Relaxed crystal structures

SnAs2 (Pbam), relaxed in r2SCAN+rVV10:
{"group": "Pbam", "cell": {"a": 10.667, "b": 15.559, "c": 3.919}, "sites": [["Sn", "4g", 0.0706, 0.3672, 0], ["Sn", "4h", 0.2835, 0.229, 0.5], ["As", "4h", 0.9217, 0.4112, 0.5], ["As", "4g", 0.1247, 0.2031, 0], ["As", "4g", 0.2805, 0.4587, 0], ["As", "4h", 0.391, 0.3869, 0.5]]}

MgAs2 (P41212), relaxed in r2SCAN+rVV10:
{"group": "P4_12_12", "cell": {"a": 5.589, "c": 20.418}, "sites": [["Mg", "8b", 0.1399, 0.6247, 0.0512], ["As", "8b", 0.9936, 0.9746, 0.1277], ["As", "8b", 0.8124, 0.2843, 0.0591]]}

MgSnAs8 (C2221), relaxed in r2SCAN+rVV10:
{"group": "C222_1", "cell": {"a": 7.928, "b": 7.666, "c": 15.595}, "sites": [["Mg", "4a", 0.3632, 0, 0], ["Sn", "4b", 0.5, 0.3069, 0.25], ["As", "8c", 0.6013, 0.0536, 0.1242], ["As", "8c", 0.6176, 0.5469, 0.1238], ["As", "8c", 0.8628, 0.1294, 0.0475], ["As", "8c", 0.6653, 0.8049, 0.2134]]}

Mg11SnAs8 (P-3m1), relaxed in r2SCAN+rVV10:
{"group": "P-3m1", "cell": {"a": 8.585, "c": 6.789}, "sites": [["Sn", "1a", 0, 0, 0], ["Mg", "3e", 0.5, 0, 0], ["Mg", "6i", 0.1668, 0.8332, 0.6447], ["Mg", "2d", "1/3", "2/3", 0.3709], ["As", "6i", 0.1704, 0.8296, 0.2411], ["As", "2d", "1/3", "2/3", 0.774]]}

MgAs2P2 (P41212), relaxed in r2SCAN+rVV10:
{"group": "P4_12_12", "cell": {"a": 5.267, "c": 15.366}, "sites": [["Mg", "4a", 0.3025, 0.3025, 0], ["P", "8b", 0.486, 0.6025, 0.125], ["As", "8b", 0.6753, 0.9331, 0.05]]}

Mg6As3P (P-3m1), relaxed in r2SCAN+rVV10:
{"group": "P-3m1", "cell": {"a": 8.446, "c": 6.664}, "sites": [["Mg", "1a", 0, 0, 0], ["Mg", "3e", 0.5, 0, 0], ["Mg", "6i", 0.1689, 0.8311, 0.6444], ["Mg", "2d", "1/3", "2/3", 0.3619], ["As", "6i", 0.167, 0.833, 0.2316], ["P", "2d", "1/3", "2/3", 0.7617]]}

Mg6As3P (Ia-3), relaxed in r2SCAN+rVV10:
{"group": "Ia-3", "cell": {"a": 12.245}, "sites": [["Mg", "48e", 0.103, 0.1341, 0.6285], ["P", "8a", 0, 0, 0], ["As", "24d", 0.2726, 0, 0.25]]}

Mg6As3P (P42/nmc), relaxed in r2SCAN+rVV10:
{"group": "P4_2/nmc", "origin": 1, "cell": {"a": 8.621, "c": 12.405}, "sites": [["Mg", "8g", 0, 0.2187, 0.1152], ["Mg", "8g", 0, 0.2781, 0.3736], ["Mg", "8g", 0, 0.243, 0.6307], ["P", "4c", 0, 0, 0.2584], ["As", "4d", 0, 0.5, 0.2324], ["As", "8f", 0.2537, 0.2537, 0]]}
